Relaxed structures from a DFT study of a free-standing (100) film of 6 cation layers cut from polar orthorhombic (Pca21) Hf0.5Zr0.5O2; polar axis c, Hf and Zr in alternate planes, 1×2 cell, bare

They can include metastable forms, forms that only their symmetry keeps from distorting, and reference structures, such as a clean host or a free molecule. Many lattices were held, and may come from another functional. Learned potentials proposed many of the starting structures, and made any amorphous part.

A film (12 Hf, 48 O and 12 Zr atoms), relaxed in r2SCAN+rVV10:
72
Lattice="5.0387 0 0 0 10.1229 0 0 0 29.3" pbc="T T F"
O 2.491 2.451 7.014
O 2.491 7.512 7.014
O 5.033 0.105 7.171
O 5.033 5.166 7.171
Zr 1.291 3.761 7.909
Zr 1.291 8.822 7.909
Hf 3.735 1.282 8.128
Hf 3.735 6.344 8.128
O 4.839 2.824 8.793
O 4.84 7.885 8.793
O 2.415 5.02 9.052
O 2.415 10.082 9.052
O 2.433 2.48 9.615
O 2.433 7.542 9.615
O 4.81 0.377 9.895
O 4.81 5.438 9.895
Zr 3.744 3.76 10.538
Zr 3.744 8.821 10.538
Hf 1.342 1.232 10.827
Hf 1.342 6.293 10.827
O 0.322 2.942 11.423
O 0.322 8.003 11.423
O 2.685 5.023 11.821
O 2.685 10.084 11.821
O 2.691 2.478 12.197
O 2.691 7.539 12.197
O 0.303 0.438 12.562
O 0.303 5.499 12.562
Zr 1.339 3.741 13.176
Zr 1.339 8.803 13.176
Hf 3.71 1.207 13.481
Hf 3.71 6.268 13.481
O 4.729 2.956 14.048
O 4.729 8.018 14.048
O 2.367 5.012 14.496
O 2.367 10.073 14.496
O 2.37 2.462 14.82
O 2.37 7.523 14.82
O 4.757 0.431 15.202
O 4.757 5.492 15.202
Zr 3.732 3.73 15.814
Zr 3.732 8.792 15.814
Hf 1.359 1.182 16.118
Hf 1.359 6.244 16.118
O 0.327 2.923 16.693
O 0.327 7.985 16.693
O 2.7 4.995 17.116
O 2.7 10.056 17.116
O 2.685 2.438 17.497
O 2.685 7.499 17.497
O 0.296 0.373 17.823
O 0.296 5.435 17.823
Zr 1.322 3.721 18.472
Zr 1.322 8.783 18.472
Hf 3.728 1.164 18.75
Hf 3.728 6.226 18.75
O 4.82 2.802 19.38
O 4.82 7.863 19.38
O 2.414 4.976 19.695
O 2.414 10.038 19.695
O 2.449 2.413 20.256
O 2.449 7.474 20.256
O 4.851 0.206 20.452
O 4.851 5.267 20.452
Zr 3.768 3.729 21.208
Zr 3.768 8.79 21.208
Hf 1.325 1.129 21.32
Hf 1.325 6.19 21.32
O 0.066 2.535 22.098
O 0.066 7.596 22.098
O 2.508 4.934 22.286
O 2.508 9.995 22.286

A film (12 Hf, 48 O and 12 Zr atoms), relaxed in r2SCAN+rVV10:
72
Lattice="5.0387 0 0 0 10.1229 0 0 0 29.4" pbc="T T F"
O 2.762 10.085 7.018
O 2.166 2.74 7.145
O 0.051 5.325 7.146
O 2.512 7.106 7.093
Zr 1.76 8.67 7.957
Zr 1.109 4.014 8.151
Hf 3.176 1.447 8.265
Hf 3.922 6.407 8.264
O 4.893 8.177 8.572
O 4.554 2.943 8.747
O 2.511 5.134 9.274
O 2.153 0.026 9.488
O 2.186 2.58 9.739
O 2.61 7.637 9.689
O 4.613 0.608 9.924
O 4.996 5.386 9.91
Zr 3.704 3.747 10.57
Zr 3.807 9.025 10.657
Hf 1.487 6.318 10.911
Hf 1.25 1.205 10.984
O 0.384 8.044 11.386
O 0.245 2.978 11.535
O 2.764 5.023 11.949
O 2.647 10.088 12.036
O 2.613 2.465 12.284
O 2.711 7.528 12.287
O 0.182 0.348 12.598
O 0.369 5.577 12.628
Zr 1.295 3.764 13.256
Zr 1.337 8.755 13.253
Hf 3.634 1.195 13.59
Hf 3.723 6.243 13.568
O 4.701 2.944 14.129
O 4.712 8.012 14.122
O 2.363 4.994 14.597
O 2.291 10.053 14.614
O 2.338 2.442 14.919
O 2.365 7.499 14.904
O 4.703 0.431 15.289
O 4.764 5.455 15.272
Zr 3.707 3.706 15.9
Zr 3.711 8.779 15.904
Hf 1.323 1.157 16.217
Hf 1.355 6.219 16.205
O 0.296 2.901 16.79
O 0.308 7.962 16.77
O 2.689 4.972 17.211
O 2.671 10.031 17.215
O 2.649 2.411 17.597
O 2.664 7.474 17.587
O 0.259 0.341 17.912
O 0.278 5.418 17.908
Zr 1.289 3.7 18.565
Zr 1.295 8.754 18.558
Hf 3.695 1.136 18.848
Hf 3.706 6.197 18.842
O 4.797 2.77 19.475
O 4.795 7.838 19.469
O 2.392 4.946 19.788
O 2.377 10.009 19.79
O 2.426 7.443 20.346
O 2.428 2.381 20.358
O 4.816 0.181 20.55
O 4.832 5.235 20.538
Zr 3.744 3.7 21.303
Zr 3.74 8.761 21.302
Hf 1.297 1.098 21.415
Hf 1.302 6.16 21.411
O 0.044 2.509 22.194
O 0.04 7.565 22.187
O 2.487 4.909 22.38
O 2.477 9.962 22.382

A film (12 Hf, 48 O and 12 Zr atoms), relaxed in r2SCAN+rVV10:
72
Lattice="5.0387 0 0 0 10.1229 0 0 0 29.4" pbc="T T F"
O 2.469 2.406 7.012
O 2.464 7.46 7.01
O 5.012 0.059 7.171
O 5.009 5.118 7.177
Zr 1.269 3.71 7.911
Zr 1.266 8.77 7.908
Hf 3.711 1.234 8.127
Hf 3.708 6.295 8.128
O 4.815 2.776 8.798
O 4.806 7.842 8.79
O 2.392 10.032 9.045
O 2.39 4.971 9.056
O 2.406 2.432 9.612
O 2.397 7.495 9.607
O 4.784 0.332 9.896
O 4.782 5.396 9.902
Zr 3.716 3.713 10.537
Zr 3.709 8.776 10.533
Hf 1.309 1.193 10.828
Hf 1.317 6.248 10.83
O 0.303 2.911 11.427
O 0.294 7.962 11.419
O 2.663 4.982 11.827
O 2.651 10.043 11.817
O 2.677 2.44 12.191
O 2.67 7.498 12.182
O 0.273 0.405 12.563
O 0.286 5.47 12.581
Zr 1.329 3.701 13.18
Zr 1.306 8.76 13.164
Hf 3.682 1.17 13.486
Hf 3.686 6.237 13.484
O 4.673 8.007 14.045
O 4.718 2.92 14.061
O 2.354 4.972 14.506
O 2.33 10.04 14.491
O 2.347 2.428 14.808
O 2.292 7.489 14.779
O 4.721 0.421 15.215
O 4.729 5.472 15.23
Zr 3.728 3.686 15.817
Zr 3.655 8.771 15.792
Hf 1.314 1.182 16.137
Hf 1.353 6.194 16.122
O 0.383 2.986 16.727
O 0.238 7.909 16.712
O 2.713 4.971 17.118
O 2.627 10.031 17.122
O 2.673 7.49 17.35
O 2.76 2.429 17.457
O 0.225 0.4 17.818
O 0.364 5.485 17.968
Zr 1.233 8.729 18.4
Zr 1.458 3.725 18.472
Hf 3.766 6.408 18.718
Hf 3.685 1.142 18.817
O 4.61 8.094 19.423
O 4.988 2.743 19.467
O 2.603 5.038 19.717
O 2.17 10.11 19.658
O 2.166 7.52 19.895
O 2.509 2.511 20.124
O 4.552 0.33 20.599
O 4.888 5.581 20.825
Hf 1.096 1.399 21.166
Zr 3.906 3.791 21.192
Zr 3.147 8.967 21.177
Hf 1.734 6.063 21.37
O 2.146 0.172 22.244
O 0.083 2.689 22.235
O 2.488 4.528 22.309
O 2.633 7.491 22.39
